Relaxed surfaces of Y2Zn14Cu3 (R-3m)

Miller indices refer to the conventional cell with roughly a = 8.8 Å, c = 12.8 Å. A slab's termination, or an adsorbate's site, needn't be the most stable one. Unless it was free, the lattice is the bulk crystal's, which may come from another functional.

A (0001) slab (9 Cu, 6 Y and 42 Zn atoms), relaxed in r2SCAN with the first 19 atoms held:
57
Lattice="8.7602 0 0 -4.3801 7.5865 0 0 0 26.9047" pbc="T T F"
Y 0 5.058 11.937
Zn 2.582 0 11.991
Zn 6.178 0 11.991
Zn -1.291 2.236 11.991
Zn 1.291 2.236 11.991
Y 4.38 2.529 12.045
Zn -3.089 5.351 11.991
Zn 3.089 5.351 11.991
Zn 0 0 13.302
Zn 4.38 0.006 13.953
Zn 2.195 3.79 13.953
Zn 6.565 3.79 13.953
Cu 0 2.529 14.135
Cu -2.19 6.322 14.135
Cu 2.19 6.322 14.135
Zn 2.195 1.267 14.317
Zn 6.565 1.267 14.317
Zn 4.38 5.052 14.317
Zn 0 5.058 14.968
Y 0 0 7.678
Zn 3.106 0.298 7.661
Zn 5.654 0.298 7.661
Zn 1.811 2.541 7.661
Zn 6.949 2.541 7.661
Zn 3.085 4.748 7.661
Zn 5.675 4.748 7.661
Y 0 5.058 7.823
Zn 4.38 2.529 8.914
Zn 0 2.522 9.646
Zn -2.196 6.326 9.646
Zn 2.196 6.326 9.646
Cu 2.219 1.281 9.867
Cu 6.541 1.281 9.867
Cu 4.38 5.024 9.867
Zn -2.181 3.799 10.048
Zn 2.181 3.799 10.048
Zn 0 7.576 10.048
Zn 0 0 10.67
Y 4.38 2.529 16.15
Zn -1.301 2.814 16.259
Zn 1.301 2.814 16.259
Zn -2.593 5.052 16.259
Zn 2.593 5.052 16.259
Zn -1.292 7.306 16.259
Zn 1.292 7.306 16.259
Y 0 0 16.42
Zn 2.219 1.281 18.298
Zn 6.542 1.281 18.298
Zn 4.38 5.025 18.298
Cu 4.38 0.029 18.395
Cu 2.215 3.779 18.395
Cu 6.545 3.779 18.395
Zn 0 2.542 18.536
Zn -2.178 6.315 18.536
Zn 2.178 6.315 18.536
Zn 0 5.058 18.823
Zn 4.38 2.529 19.05

A (0001) slab (9 Cu, 6 Y and 42 Zn atoms), relaxed in r2SCAN with the first 23 atoms held:
57
Lattice="8.7602 0 0 -4.3801 7.5865 0 0 0 27.5104" pbc="T T F"
Zn 4.38 2.529 11.286
Zn 0 2.535 11.937
Zn -2.185 6.319 11.937
Zn 2.185 6.319 11.937
Cu 2.19 1.264 12.119
Cu 6.57 1.264 12.119
Cu 4.38 5.058 12.119
Zn -2.185 3.796 12.301
Zn 2.185 3.796 12.301
Zn 0 7.581 12.301
Zn 0 0 12.952
Y 0 5.058 14.209
Zn 2.582 0 14.263
Zn 6.178 0 14.263
Zn -1.291 2.236 14.263
Zn 1.291 2.236 14.263
Y 4.38 2.529 14.317
Zn -3.089 5.351 14.263
Zn 3.089 5.351 14.263
Zn 0 0 15.573
Zn 4.38 0.006 16.224
Zn 2.195 3.79 16.224
Zn 6.565 3.79 16.224
Zn 4.38 2.529 7.293
Zn 2.211 1.277 7.687
Zn 6.549 1.277 7.687
Zn 4.38 5.033 7.687
Cu 4.38 0.023 7.885
Cu 2.21 3.782 7.885
Cu 6.55 3.782 7.885
Zn 0 2.611 7.998
Zn -2.119 6.281 7.998
Zn 2.119 6.281 7.998
Y 0 0 9.887
Zn 3.083 0.274 10.002
Zn 5.677 0.274 10.002
Zn 1.778 2.533 10.002
Zn 6.982 2.533 10.002
Zn 3.076 4.78 10.002
Zn 5.684 4.78 10.002
Y 0 5.058 9.987
Cu 0 2.54 16.406
Cu -2.181 6.317 16.406
Cu 2.181 6.317 16.406
Zn 2.182 1.26 16.633
Zn 6.578 1.26 16.633
Zn 4.38 5.067 16.633
Zn 0 5.058 17.07
Y 4.38 2.529 18.405
Y 0 0 18.562
Zn -1.285 2.837 18.656
Zn 1.285 2.837 18.656
Zn -2.566 5.056 18.656
Zn 2.566 5.056 18.656
Zn -1.281 7.281 18.656
Zn 1.281 7.281 18.656
Zn 0 5.058 19.543

A (10-11) slab (12 Cu, 8 Y and 56 Zn atoms), relaxed in r2SCAN:
76
Lattice="6.6302 0 0 1.686 13.1528 0 0 0 28.3688" pbc="T T F"
Cu 1.162 6.868 7.995
Zn 2.127 4.787 8.626
Zn 5.879 8.12 8.611
Zn 5.109 1.482 8.697
Zn 2.986 11.488 8.678
Y 5.546 4.862 8.763
Zn 1.728 9.137 8.807
Y 6.335 11.428 8.799
Zn 2.597 0.529 8.92
Zn 3.436 7.126 8.878
Zn 0.844 2.444 8.967
Zn 3.312 2.922 9.868
Zn 4.178 9.511 9.886
Zn 0.009 0.016 10.216
Zn 7.439 6.54 10.42
Zn 5.768 2.718 10.942
Zn 3.41 5.392 10.899
Cu 4.997 7.337 10.919
Zn 6.645 9.262 10.905
Cu 2.126 10.611 10.911
Zn 4.265 11.972 10.948
Cu 4.171 0.769 10.961
Cu 1.289 4.03 10.96
Zn 1.703 1.488 11.519
Zn 2.552 8.09 11.507
Zn 6.699 11.723 11.932
Zn 5.828 5.137 11.958
Zn 5.78 0.966 12.848
Zn 2.535 12.176 12.838
Zn 1.697 5.6 12.861
Zn 6.602 7.55 12.853
Y 3.648 3.203 13.135
Y 4.485 9.791 13.142
Zn 0.42 3.281 13.199
Zn 4.146 6.583 13.18
Zn 7.892 9.859 13.179
Zn 5.001 13.143 13.203
Cu 1.267 1.107 14.18
Cu 2.105 7.695 14.189
Zn 5.856 2.219 15.188
Zn 2.952 5.52 15.17
Y 6.354 5.599 15.234
Zn 6.687 8.812 15.166
Zn 3.797 12.096 15.19
Y 7.203 12.163 15.226
Zn 3.4 1.252 15.516
Zn 1.675 3.202 15.508
Zn 4.222 7.836 15.521
Zn 2.523 9.779 15.53
Zn 4.174 3.665 16.411
Zn 4.989 10.231 16.437
Zn 0.82 0.712 16.862
Zn 1.669 7.313 16.85
Cu 5.005 1.465 17.449
Cu 2.083 4.772 17.409
Zn 4.235 6.083 17.427
Cu 5.831 8.032 17.407
Zn 7.423 9.983 17.42
Zn 6.592 3.409 17.47
Cu 2.932 11.344 17.458
Zn 5.044 12.693 17.464
Zn 2.563 2.262 17.949
Zn 3.363 8.786 18.153
Zn 6.69 5.88 18.501
Zn 7.51 12.444 18.483
Zn 2.528 6.358 19.401
Zn 7.406 8.273 19.449
Zn 6.566 1.676 19.491
Y 4.456 3.939 19.606
Y 5.353 10.527 19.57
Zn 3.33 12.818 19.562
Zn 1.245 4.015 19.743
Zn 4.893 7.32 19.672
Zn 2.072 10.467 19.691
Zn 4.123 0.681 19.758
Cu 2.21 1.934 20.373

A (01-12) slab (9 Cu, 6 Y and 42 Zn atoms), relaxed in r2SCAN with the first 19 atoms held:
57
Lattice="6.6302 0 0 0 8.7602 0 0 0 29.0619" pbc="T T F"
Cu 1.629 0 12.555
Zn 4.944 2.582 12.555
Zn 4.944 6.178 12.555
Zn 2.474 2.195 13.51
Zn 2.474 6.565 13.51
Zn 4.097 0 13.555
Zn 0.02 1.291 14.001
Zn 3.671 4.38 14.048
Zn 0.02 7.469 14.001
Y 0.278 4.38 14.149
Cu 4.523 2.19 15.008
Cu 4.523 6.57 15.008
Y 2.137 0 15.867
Zn 5.374 0 15.968
Zn 2.396 3.089 16.015
Zn 2.396 5.671 16.015
Zn 6.572 2.185 16.506
Zn 4.949 4.38 16.461
Zn 6.572 6.575 16.506
Zn 5.787 1.404 7.765
Zn 5.787 7.356 7.765
Cu 2.651 4.38 8.043
Zn 3.294 2.197 8.627
Zn 5.076 4.38 8.621
Zn 3.294 6.563 8.627
Zn 0.789 3.042 8.867
Zn 0.789 5.718 8.867
Zn 4.295 0 9.202
Y 1.214 0 9.299
Cu 5.366 2.194 10.122
Cu 5.366 6.566 10.122
Y 2.963 4.38 10.963
Zn 6.258 4.38 11.031
Zn 3.248 1.303 11.17
Zn 3.248 7.457 11.17
Zn 5.81 0 11.529
Zn 0.797 2.199 11.563
Zn 0.797 6.561 11.563
Cu 0.799 4.38 17.417
Zn 4.085 1.794 17.498
Zn 4.085 6.967 17.498
Zn 1.641 2.223 18.444
Zn 1.641 6.537 18.444
Zn 3.274 4.38 18.504
Zn 5.793 3.109 18.838
Zn 5.793 5.651 18.838
Zn 2.723 0 18.894
Y 6.091 0 19.038
Cu 3.665 2.253 20.038
Cu 3.665 6.507 20.038
Y 1.273 4.38 20.736
Zn 1.581 1.31 21.012
Zn 4.651 4.38 20.952
Zn 1.581 7.45 21.012
Zn 3.993 0 21.176
Zn 5.81 2.075 21.302
Zn 5.81 6.686 21.302

A (11-20) slab (9 Cu, 6 Y and 42 Zn atoms), relaxed in r2SCAN with the first 19 atoms held:
57
Lattice="6.6302 0 0 1.686 9.8109 0 0 0 27.1493" pbc="T T F"
Zn 1.273 1.493 12.03
Y 4.666 1.594 12.03
Zn 6.626 3.906 12.03
Cu 4.158 4.905 12.03
Zn 1.691 5.905 12.03
Y 3.65 8.217 12.03
Zn 7.043 8.318 12.03
Zn 2.549 3.46 13.321
Zn 5.768 6.351 13.321
Zn 0 0 13.828
Zn 2.47 0.955 14.215
Cu 0.421 2.453 14.22
Zn 5.003 3.951 14.225
Zn 3.313 5.86 14.225
Cu 1.264 7.358 14.22
Zn 5.846 8.856 14.215
Zn 0.843 4.905 14.612
Zn 4.925 1.446 15.119
Zn 3.392 8.365 15.119
Zn 6.308 3.39 7.594
Zn 2.008 6.421 7.594
Cu 3.315 0 7.708
Y 2.826 3.378 7.722
Y 5.49 6.433 7.722
Zn 0.889 1.014 7.761
Zn 7.427 8.797 7.761
Zn 5.008 1.431 8.716
Zn 3.308 8.38 8.716
Zn 0.843 4.905 9.463
Zn 4.982 3.926 9.791
Zn 3.334 5.885 9.791
Zn 2.519 0.998 9.855
Cu 7.02 2.456 9.92
Cu 1.296 7.355 9.92
Zn 5.797 8.813 9.855
Zn 0 0 10.242
Zn 2.535 3.488 10.751
Zn 5.781 6.323 10.751
Zn 0.826 0.998 16.313
Y 2.817 3.318 16.348
Y 5.499 6.493 16.348
Zn 7.49 8.813 16.313
Cu 3.315 0 16.421
Zn 6.2 3.422 16.415
Zn 2.117 6.388 16.415
Zn 4.826 1.564 17.97
Zn 3.49 8.247 17.97
Zn 0.843 4.905 18.339
Cu 0.5 2.442 18.486
Cu 7.816 7.368 18.486
Zn 2.379 0.896 18.562
Zn 5.079 4.038 18.629
Zn 3.237 5.773 18.629
Zn 5.937 8.915 18.562
Zn 0 0 18.821
Zn 2.691 3.335 19.249
Zn 5.625 6.476 19.249

A (01-11) slab (15 Cu, 10 Y and 70 Zn atoms), relaxed in r2SCAN with the first 28 atoms held:
95
Lattice="8.7602 0 0 -4.3801 14.9321 0 0 0 26.0932" pbc="T T F"
Zn -1.291 5.952 11.169
Zn 1.291 5.952 11.169
Zn 0 12.207 11.583
Zn 4.38 12.77 11.909
Cu 0 7.947 12.006
Zn 4.38 3.123 12.104
Zn 0 3.687 12.429
Zn -1.291 9.942 12.843
Zn 1.291 9.942 12.843
Zn 2.195 2.169 13.005
Zn 6.565 2.169 13.005
Zn 2.582 4.815 13.095
Zn 6.178 4.815 13.095
Y 4.38 9.746 13.068
Cu -2.19 12.282 13.095
Cu 2.19 12.282 13.095
Y 0 14.817 13.123
Zn 2.195 7.462 13.185
Zn 6.565 7.462 13.185
Zn -3.089 14.621 13.348
Zn 3.089 14.621 13.348
Zn 0 5.944 13.761
Zn 4.38 6.508 14.087
Cu 0 1.684 14.184
Zn 0 11.793 14.282
Zn 4.38 12.357 14.608
Zn 1.291 3.679 15.021
Zn 7.469 3.679 15.021
Zn 0 0.633 7.985
Cu 4.381 5.642 8.1
Zn 4.38 1.213 8.322
Zn 2.995 7.6 8.461
Zn 5.766 7.599 8.462
Zn -2.169 14.664 8.595
Zn 2.169 14.666 8.597
Zn 1.947 2.356 8.671
Zn 6.81 2.358 8.671
Zn 2.174 5.096 8.819
Zn 6.588 5.094 8.818
Y 0 7.342 8.763
Cu -2.093 9.863 8.803
Cu 2.094 9.863 8.804
Y 4.38 12.441 8.839
Zn -1.3 12.21 8.976
Zn 1.297 12.208 8.979
Zn 4.38 3.518 9.364
Zn 0 4.027 9.486
Zn 4.38 9.393 9.758
Cu 0 14.165 9.897
Zn 0.001 10.002 10.181
Zn 3.07 1.239 10.744
Zn 5.689 1.239 10.744
Zn -2.199 8.431 10.844
Zn 2.199 8.429 10.844
Y 0 1.113 10.944
Cu 2.143 3.591 10.889
Cu 6.617 3.591 10.889
Zn -2.627 11.073 10.914
Zn 2.625 11.074 10.914
Y 4.38 6.163 10.999
Zn -2.218 13.749 11.015
Zn 2.219 13.75 11.015
Y 4.38 3.455 15.178
Zn -2.163 10.817 15.175
Zn 2.162 10.815 15.176
Zn 2.191 1.184 15.332
Zn 6.57 1.185 15.333
Cu 2.162 6.022 15.311
Cu 6.597 6.021 15.312
Y 0 8.513 15.268
Zn -1.75 13.491 15.287
Zn 1.752 13.49 15.286
Zn 3.064 8.392 15.438
Zn 5.696 8.391 15.439
Zn 4.38 14.567 16.044
Cu 4.38 10.378 16.302
Zn 4.38 0.26 16.464
Zn 0 5.565 16.731
Zn 4.38 6.038 16.857
Zn -3.08 12.344 17.221
Zn 3.083 12.345 17.218
Y 0 12.1 17.345
Y 0 2.326 17.442
Zn 2.295 4.501 17.369
Zn 6.463 4.499 17.369
Cu -2.281 14.713 17.396
Cu 2.28 14.712 17.395
Zn -1.973 7.223 17.524
Zn 1.974 7.222 17.525
Zn -2.205 9.866 17.579
Zn 2.206 9.864 17.578
Zn 3.02 2.108 17.668
Zn 5.74 2.106 17.669
Zn 4.38 8.366 17.862
Zn 0 8.941 18.213

A (01-15) slab (15 Cu, 10 Y and 70 Zn atoms), relaxed in r2SCAN with the first 38 atoms held:
95
Lattice="8.7602 0 0 4.3801 13.3512 0 0 0 27.957" pbc="T T F"
Zn 2.582 6.166 11.804
Zn 6.178 6.166 11.804
Cu 6.57 12.842 11.804
Cu 10.95 12.842 11.804
Zn 6.565 10.386 12.445
Zn 10.955 10.386 12.445
Zn 4.38 11.698 12.384
Zn 7.469 4.049 12.522
Zn 10.051 4.049 12.522
Y 4.38 3.754 12.565
Zn 8.76 6.587 13.045
Cu 8.76 9.25 13.022
Zn 8.76 11.912 12.999
Zn 3.089 1.099 13.522
Zn 5.671 1.099 13.522
Y 8.76 1.394 13.479
Zn 6.565 8.113 13.6
Zn 10.955 8.113 13.6
Zn 4.38 6.802 13.66
Cu 2.19 5.657 14.24
Cu 6.57 5.657 14.24
Zn 6.178 12.333 14.24
Zn 11.342 12.333 14.24
Zn 8.76 4.513 14.82
Zn 2.185 3.201 14.881
Zn 6.575 3.201 14.881
Y 4.38 9.921 15.001
Zn 7.469 10.215 14.958
Zn 10.051 10.215 14.958
Zn 4.38 4.727 15.435
Cu 4.38 2.065 15.458
Zn 8.76 12.754 15.481
Y 8.76 7.56 15.915
Zn 2.185 0.929 16.036
Zn 6.575 0.929 16.036
Zn 3.089 7.266 15.958
Zn 5.671 7.266 15.958
Zn 4.38 12.968 16.096
Zn 3.127 4.988 7.761
Zn 5.635 4.985 7.763
Y 8.761 4.765 7.855
Zn 4.379 7.407 8.271
Cu 4.38 9.884 8.526
Zn 1.289 2.11 8.565
Zn 7.47 2.112 8.564
Y 4.379 2.398 8.708
Zn 8.759 7.83 8.789
Zn 6.604 9.086 8.79
Zn 10.916 9.086 8.788
Zn 2.589 0.055 9.31
Zn 6.17 0.054 9.31
Cu 6.638 6.65 9.286
Cu 10.879 6.65 9.284
Zn 2.18 4.206 10.047
Zn 6.582 4.207 10.05
Zn 5.722 11.31 9.973
Zn 11.798 11.311 9.973
Zn 4.379 5.526 10.079
Y 8.76 10.935 10.141
Zn 8.759 0.356 10.51
Cu 8.761 3.032 10.614
Zn 8.762 5.737 10.599
Zn 7.474 8.262 11.129
Zn 10.046 8.261 11.129
Y 4.381 8.601 11.077
Zn 4.38 0.634 11.226
Zn 2.174 1.932 11.185
Zn 6.586 1.933 11.185
Zn 1.726 5.161 16.67
Zn 7.034 5.161 16.669
Cu 6.561 11.813 16.653
Cu 10.959 11.814 16.654
Zn 8.761 10.522 17.191
Y 8.761 2.651 17.331
Zn 3.089 3.118 17.305
Zn 5.673 3.117 17.305
Zn 6.479 9.401 17.401
Zn 11.042 9.402 17.4
Cu 4.381 8.264 17.896
Zn 4.381 10.962 17.935
Y 4.38 0.533 18.324
Zn 6.538 7.073 18.449
Zn 10.983 7.074 18.449
Zn 1.288 0.021 18.57
Zn 7.47 0.021 18.572
Zn 8.76 5.856 18.605
Zn 7.276 11.449 19.028
Zn 10.243 11.451 19.03
Cu 2.16 4.635 19.09
Cu 6.601 4.635 19.091
Zn 4.38 5.945 19.115
Zn 2.101 2.196 19.588
Zn 6.659 2.195 19.589
Zn 4.38 3.465 19.607
Zn 8.761 3.731 20.026

A (12-32) slab (12 Cu, 8 Y and 56 Zn atoms), relaxed in r2SCAN with the first 30 atoms held:
76
Lattice="9.9548 0 0 1.1229 10.9288 0 0 0 25.5692" pbc="T T F"
Zn 6.1 9.487 10.834
Cu 3.612 9.173 11.069
Cu 8.589 9.173 11.069
Zn 1.123 8.859 11.303
Y 3.739 1.319 11.527
Zn 7.236 5.232 11.606
Zn 9.391 6.819 11.575
Zn 4.971 7.02 11.844
Zn 4.741 4.299 11.869
Zn 9.719 4.307 11.863
Zn 8.819 0.117 12.075
Cu 0.561 1.953 12.378
Zn 2.259 3.79 12.681
Zn 7.229 7.816 12.912
Zn 2.482 10.528 12.894
Zn 7.459 10.536 12.888
Y 7.339 2.588 13.229
Zn 2.81 8.017 13.181
Zn 4.964 9.604 13.15
Zn 1.123 5.976 13.453
Cu 3.612 5.662 13.688
Cu 8.589 5.662 13.688
Zn 6.1 5.348 13.922
Y 9.839 8.737 14.146
Zn 2.259 1.721 14.225
Zn 4.414 3.308 14.194
Zn 4.741 0.796 14.481
Zn 9.719 0.788 14.487
Zn 9.949 3.509 14.463
Zn 4.964 7.535 14.694
Zn 6.41 6.425 7.718
Zn 6.06 3.844 7.846
Zn 3.82 5.729 7.941
Zn 1.322 6.483 7.888
Zn 1.719 4.023 7.955
Y 7.299 9.591 8.109
Zn 10.006 1.966 8.272
Cu 7.484 1.77 8.435
Zn 5.02 1.431 8.504
Cu 2.53 1.731 8.651
Y 8.769 4.82 8.891
Zn 4.474 10.409 8.941
Zn 2.215 8.8 8.958
Zn 4.744 7.911 9.063
Zn 9.695 7.918 9.126
Zn 9.939 10.568 9.188
Zn 3.87 3.62 9.424
Cu 5.467 5.524 9.861
Zn 7.27 7.292 10.04
Zn 1.12 0.323 10.241
Zn 1.386 3.141 10.332
Zn 6.317 3.083 10.332
Zn 6.654 0.582 10.537
Zn 8.799 2.196 10.535
Y 2.373 6.114 10.651
Cu 6.707 9.339 14.96
Zn 7.255 0.292 15.34
Zn 2.44 7.036 15.414
Zn 2.311 4.165 15.554
Zn 7.33 6.951 15.621
Y 3.465 10.04 15.85
Zn 7.731 4.451 15.858
Zn 9.757 6.297 15.985
Cu 8.579 2.194 16.229
Zn 6.076 2.46 16.225
Cu 3.615 2.085 16.346
Zn 1.114 1.827 16.614
Y 4.858 5.228 16.717
Zn 8.403 9.013 16.81
Zn 10.475 10.741 16.809
Zn 5.085 0.048 16.944
Zn 10.02 4.062 17.094
Zn 1.026 8.334 17.103
Zn 5.757 8.381 17.146
Cu 1.823 5.792 17.394
Zn 3.444 7.632 17.767
